Relaxed structures: CdAt2

In CdAt2, one Cd atom in 12 was replaced by Zn or In. All runs used one cell of 36 atoms, in which the atoms and the lattice relaxed.

CdAt2 (C2/m), relaxed in rVV10:
{"group": "C2/m", "cell": {"a": 7.653, "b": 4.426, "c": 7.493, "beta": 110.01}, "sites": [["At", "4i", 0.2469, 0, 0.7414], ["Cd", "2a", 0, 0, 0]]}

CdAt2 (C2/m), relaxed in r2SCAN+D3(BJ):
{"group": "C2/m", "cell": {"a": 7.557, "b": 4.365, "c": 7.558, "beta": 109.48}, "sites": [["At", "4i", 0.2496, 0, 0.7491], ["Cd", "2a", 0, 0, 0]]}

Zn substituting for Cd in CdAt2 (C2/m), 1 in 12, relaxed in rVV10:
{"group": "C2/m", "cell": {"a": 18.983, "b": 13.226, "c": 14.302, "beta": 127.66}, "sites": [["At", "4i", 0.0616, 0, 0.6903], ["At", "4i", 0.0619, 0.5, 0.1917], ["At", "4i", 0.1808, 0, 0.0546], ["At", "4i", 0.188, 0.5, 0.5588], ["At", "8j", 0.0592, 0.1605, 0.1852], ["At", "8j", 0.0627, 0.3339, 0.6927], ["At", "8j", 0.1883, 0.334, 0.0586], ["At", "8j", 0.1886, 0.1677, 0.5585], ["Cd", "2d", 0, 0.5, 0.5], ["Cd", "4g", 0, 0.3327, 0], ["Cd", "4h", 0, 0.1678, 0.5], ["Cd", "4i", 0.2497, 0, 0.7489], ["Cd", "8j", 0.249, 0.1662, 0.2487], ["Zn", "2a", 0, 0, 0]]}

Zn substituting for Cd in CdAt2 (C2/m), 1 in 12, relaxed in r2SCAN+D3(BJ):
{"group": "C2/m", "cell": {"a": 18.983, "b": 13.048, "c": 14.456, "beta": 128.63}, "sites": [["At", "4i", 0.0622, 0, 0.6874], ["At", "4i", 0.0624, 0.5, 0.1882], ["At", "4i", 0.18, 0, 0.0578], ["At", "4i", 0.1876, 0.5, 0.5621], ["At", "8j", 0.0596, 0.1599, 0.1819], ["At", "8j", 0.0635, 0.3338, 0.6895], ["At", "8j", 0.1877, 0.3338, 0.062], ["At", "8j", 0.1883, 0.1676, 0.5622], ["Cd", "2d", 0, 0.5, 0.5], ["Cd", "4g", 0, 0.3325, 0], ["Cd", "4h", 0, 0.1676, 0.5], ["Cd", "4i", 0.2497, 0, 0.7491], ["Cd", "8j", 0.2487, 0.1661, 0.2487], ["Zn", "2a", 0, 0, 0]]}

In substituting for Cd in CdAt2 (C2/m), 1 in 12, relaxed in rVV10:
{"group": "C2/m", "cell": {"a": 18.987, "b": 13.281, "c": 14.259, "beta": 127.34}, "sites": [["At", "4i", 0.0621, 0, 0.6926], ["At", "4i", 0.0621, 0.5, 0.1917], ["At", "4i", 0.1886, 0.5, 0.5593], ["At", "4i", 0.1927, 0, 0.06], ["At", "8j", 0.0616, 0.333, 0.6912], ["At", "8j", 0.0636, 0.1708, 0.1964], ["At", "8j", 0.1877, 0.1661, 0.5576], ["At", "8j", 0.1881, 0.3326, 0.0588], ["Cd", "2d", 0, 0.5, 0.5], ["Cd", "4g", 0, 0.3349, 0], ["Cd", "4h", 0, 0.1659, 0.5], ["Cd", "4i", 0.2494, 0, 0.7495], ["Cd", "8j", 0.2484, 0.3323, 0.7483], ["In", "2a", 0, 0, 0]]}

In substituting for Cd in CdAt2 (C2/m), 1 in 12, relaxed in r2SCAN+D3(BJ):
{"group": "C2/m", "cell": {"a": 19.014, "b": 13.117, "c": 14.448, "beta": 128.39}, "sites": [["At", "4i", 0.0625, 0.5, 0.188], ["At", "4i", 0.0627, 0, 0.6887], ["At", "4i", 0.1877, 0.5, 0.5622], ["At", "4i", 0.1926, 0, 0.0643], ["At", "8j", 0.0622, 0.3333, 0.6877], ["At", "8j", 0.0643, 0.1711, 0.1927], ["At", "8j", 0.1872, 0.1661, 0.5614], ["At", "8j", 0.1876, 0.3329, 0.0622], ["Cd", "2d", 0, 0.5, 0.5], ["Cd", "4g", 0, 0.3343, 0], ["Cd", "4h", 0, 0.1662, 0.5], ["Cd", "4i", 0.2498, 0, 0.7499], ["Cd", "8j", 0.2489, 0.3326, 0.7487], ["In", "2a", 0, 0, 0]]}
